Relaxed point defects in GaZnPS (Pmn21)

Each is one defect in a periodic cell, named by the atoms that it adds and removes. Nearby atoms may have rearranged, and its site needn't be the most stable one. Unless it was free, the lattice is the bulk crystal's, which may come from another functional.

One interstitial S atom (Ga12P12S13Zn12, charge -1, atomic moments summing to 0.7 μB), loosely relaxed in r2SCAN:
49
Lattice="3.8321 -7.6756 5.4298 3.8321 -7.6756 -5.4298 7.6641 7.6756 0" pbc="T T T"
P 5.655 -6.565 -4.081
S 9.773 -2.819 -4.043
S 6.718 -2.991 -3.674
Ga 5.686 -8.483 -2.77
Ga 9.535 -0.849 -2.762
Zn 9.541 -4.753 -2.687
Ga 5.7 -0.834 -2.655
Zn 9.558 2.889 -2.734
Zn 5.744 -4.788 -2.61
P 7.603 -8.583 -1.471
P 7.651 -0.889 -1.352
P 11.435 -0.9 -1.424
S 7.64 -12.446 -1.347
S 3.797 -4.73 -1.259
S 11.459 -4.747 -1.326
S 7.657 2.934 -1.309
S 7.7 -4.805 -1.197
P 3.802 -0.787 -1.226
Zn 7.265 -10.474 -0.204
Ga 7.633 -14.413 -0.051
Zn 11.717 -10.465 -0.133
Zn 11.211 -2.776 -0.073
Ga 7.676 -6.774 0.015
Ga 3.817 -6.711 -0.011
Ga 11.47 -6.722 -0.033
Zn 7.584 -2.783 0.005
Zn 3.81 -2.733 0.026
Ga 7.661 0.984 0.01
Zn 7.764 4.92 -0.031
Ga 3.772 1.055 0.102
S 5.34 -10.59 1.32
P 5.751 -6.696 1.313
P 9.591 -6.678 1.331
P 13.386 -6.646 1.286
P 5.739 1.076 1.347
P 9.578 1.051 1.33
S 5.709 -2.854 1.424
S 1.931 -2.819 1.436
S 9.442 -2.835 1.438
S 8.105 -10.11 1.819
Ga 5.872 -8.647 2.634
Zn 5.747 -4.835 2.715
Zn 9.582 -4.817 2.712
Ga 5.72 -0.858 2.673
Ga 9.589 -0.844 2.69
Zn 9.545 2.893 2.727
P 7.656 -0.911 3.994
P 11.539 -0.931 3.976
S 7.67 -4.756 4.093

One interstitial P atom (Ga12P13S12Zn12, charge +1), loosely relaxed in r2SCAN:
49
Lattice="3.8321 -7.6756 5.4298 3.8321 -7.6756 -5.4298 7.6641 7.6756 0" pbc="T T T"
P 5.693 -6.694 -4.162
S 9.624 -2.8 -4.072
Zn 5.579 -4.769 -2.901
Zn 9.717 -4.776 -2.869
Ga 5.685 -8.606 -2.837
Ga 9.586 -0.891 -2.715
Zn 9.594 2.836 -2.679
Ga 5.767 -0.995 -2.574
S 7.638 -4.5 -1.807
P 7.652 -8.684 -1.577
P 11.519 -0.981 -1.4
S 3.868 -4.791 -1.302
S 11.448 -4.779 -1.275
P 3.833 -1.014 -1.304
P 7.724 -1.036 -1.323
S 7.567 -12.374 -1.193
S 7.775 2.924 -1.204
Ga 7.64 -6.541 -0.894
Ga 7.583 -14.422 -0.023
Ga 3.9 -6.764 -0.03
Ga 11.427 -6.766 -0.021
Zn 11.482 -2.81 0.047
Ga 3.83 0.925 0.004
Ga 7.74 0.894 -0.019
Zn 7.7 4.897 0.036
Zn 11.492 -10.455 0.053
Zn 7.577 -10.357 0.058
Zn 3.833 -2.871 0.077
Zn 7.708 -2.947 0.051
P 7.712 -5.835 1.194
S 9.512 -10.448 1.349
P 13.348 -6.678 1.34
P 5.799 0.983 1.268
P 9.649 0.988 1.343
S 1.907 -2.928 1.424
S 5.767 -2.945 1.412
S 5.728 -10.534 1.459
S 9.616 -2.917 1.465
P 5.704 -6.692 1.573
P 9.672 -6.713 1.611
Ga 5.805 -0.935 2.589
Ga 9.585 -0.912 2.693
Ga 5.751 -8.646 2.82
Zn 9.547 2.817 2.784
Zn 5.638 -4.765 2.93
Zn 9.696 -4.764 2.944
P 7.644 -0.968 4.017
P 11.463 -0.964 4.052
S 7.665 -4.755 4.226

One interstitial P atom (Ga12P13S12Zn12, charge +3), relaxed in r2SCAN:
49
Lattice="3.8321 -7.6756 5.4298 3.8321 -7.6756 -5.4298 7.6641 7.6756 0" pbc="T T T"
P 5.694 -6.727 -4.07
P 9.581 0.943 -4.061
S 5.749 -2.964 -4.007
S 9.595 -2.939 -3.983
Ga 5.736 -8.622 -2.72
Zn 5.751 -4.89 -2.661
Zn 9.605 -4.865 -2.661
Ga 5.898 -1.095 -2.695
Ga 9.61 -0.967 -2.729
Zn 9.59 2.78 -2.649
P 7.657 -8.737 -1.403
P 3.835 -0.969 -1.406
P 11.507 -1.048 -1.38
S 7.63 -12.492 -1.26
S 3.86 -4.822 -1.271
S 7.675 -4.787 -1.303
S 11.496 -4.819 -1.269
P 7.734 -1.032 -1.338
S 7.712 2.862 -1.244
Ga 7.661 -6.783 -0.194
Ga 3.705 -6.825 -0.073
Ga 11.606 -6.802 -0.074
Ga 7.641 -14.47 -0.011
Zn 11.498 -2.88 0.05
Ga 7.668 0.88 0.001
Zn 7.655 -10.541 0.058
Zn 11.533 -10.479 0.114
Zn 3.814 -2.97 0.121
Zn 7.69 -2.878 0.067
Zn 7.663 4.803 0.075
Ga 3.832 0.917 0.181
S 5.754 -10.639 1.435
P 5.771 -6.739 1.352
P 9.557 -6.745 1.369
S 1.918 -2.907 1.434
S 5.754 -2.882 1.408
S 9.598 -2.918 1.434
P 5.787 0.96 1.372
P 9.564 0.959 1.364
P 7.658 -6.831 2.627
Ga 5.593 -8.764 2.718
Ga 5.747 -0.931 2.721
Ga 9.562 -0.947 2.705
Zn 5.617 -4.756 2.767
Zn 9.713 -4.767 2.798
Zn 9.571 2.818 2.758
S 7.671 -4.821 4.147
P 7.65 -1.04 4.056
P 11.428 -1.032 4.088

One interstitial P atom (Ga12P13S12Zn12, charge -1), loosely relaxed in r2SCAN:
49
Lattice="3.8321 -7.6756 5.4298 3.8321 -7.6756 -5.4298 7.6641 7.6756 0" pbc="T T T"
P 5.837 -6.752 -4.091
P 9.666 0.961 -4.079
S 5.792 -2.899 -4.021
S 9.543 -2.908 -3.956
Ga 5.83 -0.912 -2.766
Ga 5.819 -8.655 -2.747
Zn 5.835 -4.87 -2.726
Zn 9.686 -4.891 -2.686
Ga 9.652 -0.915 -2.707
Zn 9.593 2.822 -2.743
S 3.853 -4.842 -1.451
P 3.87 -0.927 -1.494
P 7.772 -8.705 -1.427
P 7.727 -0.994 -1.406
P 11.576 -0.962 -1.382
P 11.669 -8.597 -1.28
S 7.752 -4.834 -1.333
S 11.615 -4.773 -1.304
S 7.698 2.859 -1.332
S 7.789 -12.566 -1.217
Zn 3.411 -2.824 -0.351
Zn 7.449 4.839 -0.071
Ga 7.742 -14.499 0.025
Zn 7.728 -10.548 -0.01
Zn 11.531 -10.504 0.041
Ga 7.724 -6.82 -0.047
Ga 3.895 -6.716 -0.036
Ga 11.61 -6.709 0.02
Zn 7.745 -2.871 -0.032
Zn 11.575 -2.818 0.011
Ga 7.729 0.892 -0.02
Ga 3.954 0.804 0.078
P 5.813 -6.658 1.294
P 9.648 -6.688 1.294
P 9.654 1.016 1.299
S 5.823 -10.561 1.4
S 1.566 -2.864 1.361
S 9.7 -2.88 1.413
P 5.873 0.906 1.378
S 4.335 -3.238 1.566
P 6.372 -2.973 1.781
Ga 5.785 -8.548 2.624
Zn 9.604 -4.852 2.726
Ga 9.65 -0.874 2.673
Zn 9.757 2.898 2.678
Ga 5.979 -0.951 2.793
Zn 5.993 -4.971 2.911
P 11.55 -0.978 3.99
S 7.867 -4.88 4.322

One interstitial P atom (Ga12P13S12Zn12, charge -3), loosely relaxed in r2SCAN:
49
Lattice="3.8321 -7.6756 5.4298 3.8321 -7.6756 -5.4298 7.6641 7.6756 0" pbc="T T T"
P 5.713 -6.718 -4.159
S 9.517 -2.821 -4.009
Zn 5.43 -4.843 -2.917
Ga 5.732 -8.552 -2.747
Ga 9.506 -0.805 -2.701
Zn 9.478 2.811 -2.698
Zn 9.536 -4.771 -2.641
Ga 5.963 -1.468 -2.36
S 6.887 -3.597 -1.827
P 7.623 -8.655 -1.449
P 11.444 -8.543 -1.364
S 11.837 -4.603 -1.429
P 11.486 -0.955 -1.43
S 3.691 -4.839 -1.285
P 3.857 -1.066 -1.317
S 7.644 2.939 -1.221
P 7.867 -0.922 -1.062
P 9.055 -5.226 -0.479
Zn 7.472 -10.537 -0.175
Ga 7.582 -14.436 0.013
Zn 11.392 -10.449 0.001
Ga 3.855 -6.803 -0.004
Ga 11.077 -6.542 -0.035
Zn 11.477 -2.818 0.009
Ga 3.865 0.878 -0.013
Zn 3.877 -2.896 0.064
Ga 7.735 1.02 0.095
Zn 7.611 4.897 0.08
Ga 7.831 -6.988 0.202
Zn 7.93 -3.052 0.155
S 9.334 -10.628 1.069
P 5.794 -6.734 1.325
P 13.261 -6.646 1.256
P 5.755 1.041 1.349
S 5.724 -10.541 1.433
S 1.938 -2.846 1.39
P 9.665 1.016 1.395
S 5.813 -2.9 1.453
P 9.647 -7.244 1.731
S 9.744 -2.883 1.663
Zn 9.608 -5.117 2.721
Zn 5.847 -4.874 2.727
Ga 5.744 -0.897 2.692
Zn 9.791 2.9 2.684
Ga 5.782 -8.593 2.752
Ga 9.58 -0.86 2.795
S 3.944 -4.857 4.089
S 7.718 -4.809 4.146
P 11.507 -0.956 4.081

One interstitial P atom (Ga12P13S12Zn12, charge +2, atomic moments summing to 0.6 μB), loosely relaxed in r2SCAN:
49
Lattice="3.8321 -7.6756 5.4298 3.8321 -7.6756 -5.4298 7.6641 7.6756 0" pbc="T T T"
P 5.709 -6.7 -4.14
S 9.623 -2.826 -4.054
Ga 5.696 -8.599 -2.803
Zn 5.648 -4.81 -2.828
Zn 9.677 -4.796 -2.828
Ga 9.578 -0.896 -2.731
Zn 9.59 2.84 -2.695
Ga 5.743 -0.99 -2.639
S 7.662 -4.662 -1.605
P 7.658 -8.754 -1.517
P 7.693 -1.006 -1.37
P 11.507 -0.962 -1.396
S 3.854 -4.747 -1.316
S 11.477 -4.732 -1.313
P 3.838 -0.985 -1.339
S 7.591 -12.432 -1.232
S 7.74 2.896 -1.245
Ga 7.635 -6.702 -0.623
Ga 3.803 -6.71 -0.093
Ga 11.513 -6.7 -0.099
Ga 7.612 -14.449 -0.02
Zn 7.682 -2.885 0.03
Zn 11.494 -2.794 0.04
Ga 3.824 0.922 0.01
Ga 7.704 0.887 -0.017
Zn 7.697 4.879 0.02
Zn 7.619 -10.462 0.076
Zn 11.516 -10.423 0.063
Zn 3.825 -2.829 0.06
P 13.365 -6.679 1.331
P 5.779 0.985 1.284
P 9.621 0.997 1.336
S 5.735 -10.55 1.438
S 9.557 -10.507 1.376
P 5.749 -6.728 1.433
P 9.589 -6.742 1.419
S 1.913 -2.9 1.413
S 5.753 -2.91 1.403
S 9.603 -2.89 1.431
P 7.683 -5.672 1.454
Ga 5.793 -0.916 2.622
Ga 9.592 -0.899 2.69
Zn 9.563 2.846 2.744
Ga 5.77 -8.662 2.78
Zn 5.628 -4.727 2.895
Zn 9.688 -4.718 2.907
P 7.655 -0.95 4.019
P 11.484 -0.968 4.029
S 7.662 -4.742 4.237

One interstitial Zn atom (Ga12P12S12Zn13, charge +2), relaxed in r2SCAN:
49
Lattice="3.8321 -7.6756 5.4298 3.8321 -7.6756 -5.4298 7.6641 7.6756 0" pbc="T T T"
P 5.728 -6.695 -4.102
S 5.743 -2.909 -4.008
S 9.57 -2.885 -4.017
Ga 9.571 -0.881 -2.852
Ga 5.82 -8.612 -2.786
Ga 5.658 -0.939 -2.788
Zn 5.733 -4.857 -2.687
Zn 9.549 -4.828 -2.693
Zn 9.568 2.847 -2.693
P 7.663 -8.671 -1.386
P 3.813 -0.982 -1.386
P 11.5 -0.958 -1.427
P 7.64 -0.946 -1.415
S 7.667 -12.474 -1.302
S 3.82 -4.757 -1.312
S 7.649 -4.795 -1.302
S 11.472 -4.8 -1.32
S 7.651 2.93 -1.318
Ga 7.662 -14.435 -0.018
Zn 7.674 -10.522 0.018
Zn 11.479 -10.502 0.038
Ga 7.652 -6.771 -0.025
Ga 11.479 -6.763 -0.018
Ga 3.897 -6.677 -0.039
Zn 7.497 -2.894 -0.004
Zn 11.6 -2.904 0.016
Zn 3.802 -2.824 0.028
Zn 9.571 -1.056 0.01
Ga 3.801 0.914 -0.021
Ga 7.569 1.009 -0.029
Zn 7.645 4.856 0.04
P 5.759 -6.684 1.329
P 9.571 -6.699 1.316
P 13.401 -6.644 1.29
P 5.706 0.999 1.329
P 9.565 0.974 1.313
S 5.773 -10.551 1.422
S 1.899 -2.92 1.418
S 5.698 -2.88 1.434
S 9.567 -2.912 1.444
Ga 5.743 -8.578 2.691
Zn 5.737 -4.84 2.742
Ga 5.729 -0.898 2.692
Zn 9.532 -4.948 2.822
Ga 9.57 -0.901 2.846
Zn 9.578 2.871 2.803
P 7.618 -0.981 4.056
P 11.518 -0.98 4.056
S 7.633 -4.778 4.152

One interstitial Ga atom (Ga13P12S12Zn12, charge +3), loosely relaxed in r2SCAN:
49
Lattice="3.8321 -7.6756 5.4298 3.8321 -7.6756 -5.4298 7.6641 7.6756 0" pbc="T T T"
P 5.724 -6.707 -4.088
S 5.746 -2.917 -4.001
S 9.567 -2.883 -4.019
Ga 9.567 -0.872 -2.895
Ga 5.852 -8.637 -2.802
Ga 5.619 -0.95 -2.811
Zn 5.735 -4.865 -2.682
Zn 9.539 -4.82 -2.696
Zn 9.566 2.852 -2.696
P 7.665 -8.677 -1.379
P 11.437 -8.657 -1.363
P 3.812 -0.98 -1.374
P 7.665 -0.931 -1.388
P 11.475 -0.942 -1.418
S 7.682 -12.482 -1.3
S 7.65 -4.8 -1.303
S 11.478 -4.811 -1.343
S 3.817 -4.747 -1.321
S 7.648 2.944 -1.326
Ga 7.666 -14.435 -0.013
Zn 7.684 -10.531 0.017
Zn 11.476 -10.504 0.043
Ga 7.65 -6.772 -0.026
Ga 11.477 -6.761 -0.02
Ga 3.931 -6.64 -0.042
Zn 7.448 -2.925 -0.008
Zn 11.653 -2.941 -0.002
Zn 3.801 -2.828 0.026
Ga 9.576 -1.053 -0.005
Ga 3.792 0.924 -0.023
Ga 7.532 1.051 -0.018
Zn 7.64 4.858 0.043
P 5.771 -6.682 1.34
P 9.575 -6.702 1.316
P 13.399 -6.628 1.279
P 9.562 0.938 1.291
P 5.683 1.005 1.339
S 5.786 -10.547 1.42
S 1.896 -2.94 1.413
S 5.684 -2.873 1.44
S 9.57 -2.889 1.411
Ga 5.745 -8.581 2.69
Zn 5.745 -4.833 2.741
Ga 5.726 -0.893 2.692
Zn 9.526 -4.983 2.845
Zn 9.604 2.895 2.832
Ga 9.567 -0.909 2.897
P 11.53 -0.979 4.064
S 7.633 -4.771 4.151

One interstitial Ga atom (Ga13P12S12Zn12, charge +2, atomic moments summing to 0.7 μB), relaxed in r2SCAN:
49
Lattice="3.8321 -7.6756 5.4298 3.8321 -7.6756 -5.4298 7.6641 7.6756 0" pbc="T T T"
P 5.734 -6.682 -4.11
S 5.735 -2.902 -4.013
S 9.566 -2.899 -4.035
Ga 9.567 -0.898 -2.875
Ga 5.825 -8.592 -2.794
Ga 5.645 -0.93 -2.797
Zn 5.731 -4.847 -2.697
Zn 9.545 -4.828 -2.695
Zn 9.572 2.838 -2.689
P 7.663 -8.664 -1.389
P 11.44 -8.656 -1.365
P 3.806 -0.983 -1.383
P 7.631 -0.961 -1.421
P 11.508 -0.968 -1.433
S 7.667 -12.465 -1.297
S 3.826 -4.753 -1.316
S 7.644 -4.8 -1.312
S 11.474 -4.805 -1.326
S 7.659 2.926 -1.313
Ga 7.666 -14.428 -0.02
Zn 7.677 -10.514 0.015
Zn 11.468 -10.509 0.035
Ga 7.655 -6.769 -0.029
Ga 11.474 -6.761 -0.013
Ga 3.915 -6.665 -0.038
Zn 7.477 -2.918 0.001
Zn 11.633 -2.925 0.008
Zn 3.8 -2.824 0.029
Ga 9.572 -1.061 0.004
Ga 3.8 0.919 -0.03
Ga 7.558 1.012 -0.023
Zn 7.65 4.853 0.039
P 5.769 -6.679 1.335
P 9.565 -6.69 1.314
P 13.402 -6.646 1.287
P 5.696 0.999 1.33
P 9.57 0.982 1.324
S 5.781 -10.555 1.431
S 1.899 -2.91 1.42
S 5.69 -2.879 1.442
S 9.563 -2.942 1.469
Ga 5.743 -8.577 2.694
Zn 5.735 -4.838 2.749
Ga 5.728 -0.894 2.693
Zn 9.537 -4.956 2.834
Zn 9.59 2.888 2.805
Ga 9.565 -0.898 2.874
S 7.633 -4.778 4.148
P 11.521 -0.979 4.063

S in place of one P atom (Ga12P11S13Zn12, charge +1), loosely relaxed in r2SCAN:
48
Lattice="3.8321 -7.6756 5.4298 3.8321 -7.6756 -5.4298 7.6641 7.6756 0" pbc="T T T"
P 5.732 -6.695 -4.126
S 5.743 -2.887 -4.012
S 9.584 -2.895 -4.025
Ga 5.83 -0.909 -2.795
Ga 9.588 -0.913 -2.752
Ga 5.749 -8.582 -2.74
Zn 5.763 -4.849 -2.693
Zn 9.589 -4.841 -2.693
Zn 9.574 2.826 -2.691
P 7.668 -8.663 -1.415
S 3.834 -0.967 -1.428
P 7.673 -0.993 -1.392
P 11.498 -0.984 -1.406
S 7.662 -12.455 -1.308
S 3.846 -4.779 -1.314
S 7.675 -4.795 -1.31
S 11.502 -4.786 -1.3
S 7.666 2.891 -1.307
Ga 7.65 -14.429 -0.038
Zn 7.668 -10.499 0.008
Zn 11.502 -10.503 0.019
Ga 3.83 -6.77 -0.026
Ga 7.662 -6.773 -0.045
Ga 11.498 -6.769 -0.025
Zn 7.674 -2.85 0.017
Zn 11.491 -2.83 0.021
Ga 7.675 0.916 -0.038
Ga 3.83 0.977 0.032
Zn 7.657 4.837 0.021
Zn 3.828 -2.886 0.051
P 5.762 -6.673 1.307
P 9.566 -6.683 1.308
P 13.412 -6.689 1.312
P 5.765 0.982 1.304
P 9.583 0.987 1.31
S 5.77 -10.559 1.423
S 1.921 -2.875 1.399
S 5.746 -2.877 1.391
S 9.584 -2.891 1.409
Ga 5.674 -8.578 2.633
Zn 5.726 -4.832 2.73
Zn 9.587 -4.838 2.735
Ga 5.753 -0.908 2.687
Ga 9.582 -0.91 2.68
Zn 9.575 2.832 2.731
P 7.667 -0.984 4.025
P 11.494 -0.985 4.037
S 7.661 -4.802 4.117

S in place of one Zn atom (Ga12P12S13Zn11, charge +2), loosely relaxed in r2SCAN:
48
Lattice="3.8321 -7.6756 5.4298 3.8321 -7.6756 -5.4298 7.6641 7.6756 0" pbc="T T T"
P 5.771 -6.667 -4.09
S 9.631 -2.893 -3.998
S 5.976 -2.87 -3.868
Ga 5.646 -8.625 -2.814
Zn 9.581 -4.846 -2.683
Ga 5.769 -0.897 -2.689
Ga 9.579 -0.908 -2.747
Zn 5.753 -4.842 -2.644
Zn 9.546 2.838 -2.642
P 7.686 -8.79 -1.48
P 3.829 -0.973 -1.4
P 7.694 -1.001 -1.368
P 11.482 -0.981 -1.4
S 7.686 -4.899 -1.28
S 3.828 -4.789 -1.302
S 11.485 -4.772 -1.296
S 7.622 2.881 -1.279
S 7.67 -10.541 -0.263
Ga 3.822 -6.758 -0.043
Ga 11.497 -6.752 -0.038
Zn 7.7 -2.894 -0.02
Zn 3.846 -2.832 -0.017
Zn 11.429 -2.816 0.016
Ga 3.83 0.909 -0.033
Ga 7.653 0.907 -0.022
Zn 7.633 4.858 -0.003
Ga 7.641 -14.45 0.068
Zn 11.569 -10.506 0.051
Ga 7.681 -6.826 0.072
P 5.731 -6.712 1.312
P 9.61 -6.709 1.337
P 13.381 -6.659 1.342
S 1.917 -2.874 1.346
P 5.74 0.981 1.327
P 9.582 0.979 1.312
S 5.78 -2.901 1.355
S 9.561 -2.893 1.43
S 5.508 -10.538 1.554
Ga 5.871 -0.957 2.606
Zn 9.419 2.867 2.633
Ga 5.72 -8.565 2.723
Zn 5.876 -4.824 2.655
Zn 9.563 -4.846 2.741
Ga 9.562 -0.91 2.665
S 3.811 -4.677 3.977
P 11.458 -0.919 4.046
S 7.664 -4.782 4.148
P 7.681 -0.992 4.053

S in place of one Zn atom (Ga12P12S13Zn11, charge +1, atomic moments summing to 0.7 μB), loosely relaxed in r2SCAN:
48
Lattice="3.8321 -7.6756 5.4298 3.8321 -7.6756 -5.4298 7.6641 7.6756 0" pbc="T T T"
P 5.746 -6.643 -4.107
S 9.625 -2.884 -3.993
S 5.968 -2.878 -3.817
Ga 5.642 -8.6 -2.823
Zn 9.579 -4.844 -2.683
Ga 5.787 -0.913 -2.673
Ga 9.576 -0.902 -2.732
Zn 5.761 -4.839 -2.629
Zn 9.539 2.847 -2.641
P 7.666 -8.761 -1.557
P 3.836 -0.97 -1.39
P 7.695 -0.986 -1.354
P 11.486 -0.987 -1.393
S 7.693 -4.911 -1.263
S 3.825 -4.793 -1.291
S 11.481 -4.771 -1.284
S 7.618 2.888 -1.277
S 7.74 -10.556 -0.396
Ga 7.627 -14.421 0.047
Ga 7.686 -6.868 0.05
Ga 3.821 -6.76 -0.033
Ga 11.487 -6.762 -0.03
Zn 7.702 -2.887 -0.011
Zn 3.838 -2.828 -0.006
Ga 3.828 0.908 -0.023
Ga 7.67 0.913 -0.013
Zn 7.628 4.875 -0.009
Zn 11.527 -10.505 0.081
Zn 11.467 -2.815 0.056
P 5.741 -6.739 1.302
P 9.598 -6.728 1.342
P 13.378 -6.657 1.344
S 1.896 -2.872 1.346
P 5.751 0.99 1.317
P 9.578 0.979 1.32
S 5.776 -2.898 1.357
S 9.562 -2.89 1.437
S 5.551 -10.544 1.571
Zn 5.875 -4.844 2.637
Ga 5.853 -0.939 2.613
Zn 9.416 2.865 2.637
Ga 5.734 -8.583 2.737
Zn 9.556 -4.853 2.738
Ga 9.565 -0.905 2.696
S 3.803 -4.709 3.898
P 11.47 -0.907 4.045
S 7.655 -4.779 4.149
P 7.669 -1 4.056

S in place of one Ga atom (Ga11P12S13Zn12, charge +3), loosely relaxed in r2SCAN:
48
Lattice="3.8321 -7.6756 5.4298 3.8321 -7.6756 -5.4298 7.6641 7.6756 0" pbc="T T T"
P 5.656 -6.745 -4.151
P 9.656 0.893 -4.112
S 5.741 -2.869 -4.039
S 9.58 -2.938 -4.041
Ga 5.768 -0.903 -2.765
Ga 5.702 -8.679 -2.726
Zn 9.595 -4.866 -2.673
Zn 5.691 -4.788 -2.709
Ga 9.616 -1.051 -2.696
Zn 9.647 2.86 -2.683
S 7.689 -12.215 -1.372
P 7.651 -8.621 -1.44
S 7.65 -4.806 -1.357
P 3.867 -1.002 -1.415
P 7.67 -0.972 -1.424
P 11.501 -1.019 -1.371
S 3.847 -4.815 -1.295
S 11.526 -4.784 -1.301
S 7.688 2.871 -1.34
Ga 11.498 -6.775 -0.091
Ga 3.823 0.909 -0.116
Zn 11.479 -10.535 0.013
Ga 3.826 -6.78 -0.013
Ga 7.682 -6.737 0.003
Zn 7.685 -2.851 0.01
Zn 3.854 -2.842 -0.005
Ga 7.647 0.909 -0.013
S 7.646 -14.623 0.052
Zn 7.629 -10.421 0.092
Zn 11.499 -2.858 0.061
Zn 7.669 4.726 0.082
P 5.742 -6.658 1.326
P 9.629 -6.674 1.314
P 5.7 0.996 1.302
P 9.586 1.012 1.329
S 1.938 -2.893 1.369
S 5.761 -2.85 1.362
S 9.599 -2.865 1.433
S 5.721 -10.524 1.473
Ga 5.811 -8.516 2.707
Zn 5.739 -4.774 2.715
Zn 9.573 -4.829 2.736
Ga 5.74 -0.912 2.659
Ga 9.502 -0.877 2.677
Zn 9.611 2.869 2.745
P 7.635 -1.008 4.03
S 7.656 -4.793 4.11
P 11.488 -0.987 4.127

S in place of one Ga atom (Ga11P12S13Zn12, charge +1), loosely relaxed in r2SCAN:
48
Lattice="3.8321 -7.6756 5.4298 3.8321 -7.6756 -5.4298 7.6641 7.6756 0" pbc="T T T"
P 5.664 -6.817 -4.122
P 9.671 0.868 -4.122
S 5.726 -2.875 -4.041
S 9.576 -2.948 -4.022
Ga 5.769 -0.907 -2.763
Ga 5.729 -8.687 -2.691
Zn 9.554 -4.88 -2.666
Zn 5.671 -4.824 -2.743
Ga 9.613 -1.016 -2.71
Zn 9.674 2.838 -2.737
S 7.653 -12.108 -1.425
P 7.659 -8.535 -1.417
P 3.858 -1.004 -1.418
P 7.678 -0.968 -1.426
P 11.496 -1.023 -1.359
S 7.718 2.832 -1.365
S 3.842 -4.816 -1.29
S 7.616 -4.752 -1.333
S 11.499 -4.789 -1.309
Ga 11.516 -6.769 -0.08
Ga 3.814 0.902 -0.097
S 7.688 -14.706 0.045
Zn 11.479 -10.53 0.02
Zn 7.633 -10.364 0.001
Ga 3.831 -6.79 0.005
Ga 7.663 -6.688 -0.016
Zn 3.853 -2.835 0.019
Zn 7.694 -2.793 0.006
Ga 7.663 0.897 -0.022
Zn 11.502 -2.867 0.06
Zn 7.668 4.682 0.068
P 9.623 -6.674 1.309
P 5.709 0.994 1.291
P 9.58 1.009 1.345
P 5.742 -6.635 1.35
S 1.919 -2.895 1.374
S 5.783 -2.836 1.359
S 5.741 -10.521 1.456
S 9.605 -2.872 1.451
Ga 5.784 -8.527 2.707
Zn 9.578 -4.846 2.745
Zn 5.676 -4.744 2.741
Ga 5.735 -0.897 2.664
Ga 9.542 -0.876 2.707
Zn 9.631 2.877 2.758
P 7.641 -1.001 4.03
S 7.653 -4.792 4.114
P 11.494 -1.103 4.132

S in place of one Ga atom (Ga11P12S13Zn12, charge +2, atomic moments summing to 0.7 μB), loosely relaxed in r2SCAN:
48
Lattice="3.8321 -7.6756 5.4298 3.8321 -7.6756 -5.4298 7.6641 7.6756 0" pbc="T T T"
P 5.662 -6.777 -4.141
P 9.655 0.888 -4.118
S 5.74 -2.878 -4.034
S 9.577 -2.938 -4.024
Ga 5.772 -0.906 -2.758
Ga 5.716 -8.676 -2.706
Zn 9.571 -4.874 -2.673
Zn 5.68 -4.81 -2.717
Ga 9.613 -1.021 -2.708
Zn 9.65 2.847 -2.704
S 7.668 -12.152 -1.431
P 7.658 -8.605 -1.428
P 3.86 -1.002 -1.417
P 7.677 -0.975 -1.42
P 11.496 -1.019 -1.367
S 3.838 -4.817 -1.29
S 7.632 -4.793 -1.34
S 11.505 -4.786 -1.298
S 7.699 2.866 -1.344
Ga 11.502 -6.774 -0.085
Ga 3.826 0.907 -0.109
S 7.669 -14.626 0.043
Zn 11.488 -10.526 0.018
Ga 3.826 -6.789 -0.006
Ga 7.677 -6.732 -0.011
Zn 3.854 -2.839 0.006
Zn 7.695 -2.829 0.005
Ga 7.652 0.905 -0.026
Zn 7.633 -10.402 0.073
Zn 11.495 -2.856 0.058
Zn 7.668 4.727 0.079
P 5.746 -6.656 1.329
P 9.623 -6.678 1.316
P 5.707 0.992 1.298
P 9.577 1.002 1.331
S 1.935 -2.894 1.383
S 9.604 -2.869 1.449
S 5.773 -2.849 1.362
S 5.726 -10.526 1.468
Ga 5.796 -8.52 2.708
Zn 5.742 -4.771 2.707
Zn 9.58 -4.839 2.741
Ga 5.742 -0.906 2.658
Ga 9.528 -0.876 2.695
Zn 9.582 2.861 2.733
P 7.64 -1.003 4.027
S 7.658 -4.788 4.114
P 11.494 -1.025 4.135

P in place of one S atom (Ga12P13S11Zn12, charge -1), loosely relaxed in r2SCAN:
48
Lattice="3.8321 -7.6756 5.4298 3.8321 -7.6756 -5.4298 7.6641 7.6756 0" pbc="T T T"
P 5.76 -6.678 -4.118
S 5.765 -2.88 -4.038
S 9.588 -2.889 -4.024
Ga 5.733 -8.572 -2.735
Zn 5.689 -4.843 -2.656
Zn 9.584 -4.847 -2.697
Ga 5.745 -0.915 -2.745
Ga 9.589 -0.897 -2.743
Zn 9.646 2.835 -2.659
P 7.665 -8.654 -1.408
P 3.841 -0.987 -1.395
P 7.665 -0.984 -1.408
P 11.488 -0.981 -1.396
S 7.671 -12.464 -1.304
P 3.838 -4.769 -1.312
S 7.691 -4.79 -1.305
S 11.503 -4.791 -1.31
S 7.65 2.883 -1.315
Ga 3.828 -6.699 -0.075
Ga 7.667 -14.448 -0.016
Zn 7.665 -10.497 0.022
Zn 11.497 -10.502 0.016
Ga 7.656 -6.764 -0.023
Ga 11.5 -6.771 -0.028
Zn 3.829 -2.889 -0.014
Zn 7.66 -2.834 0.016
Zn 11.493 -2.826 0.009
Ga 3.828 0.9 -0.032
Ga 7.674 0.91 -0.024
Zn 7.675 4.834 0.016
P 5.74 -6.7 1.311
P 9.583 -6.694 1.305
P 13.405 -6.683 1.308
P 5.753 0.983 1.306
P 9.589 0.974 1.316
S 5.738 -10.559 1.394
S 1.916 -2.87 1.427
S 5.755 -2.874 1.418
S 9.586 -2.893 1.411
Ga 5.765 -8.587 2.682
Zn 9.576 -4.851 2.736
Zn 5.744 -4.847 2.718
Ga 5.752 -0.909 2.688
Ga 9.583 -0.904 2.688
Zn 9.583 2.831 2.72
P 7.667 -0.983 4.026
P 11.503 -0.989 4.022
S 7.662 -4.788 4.126
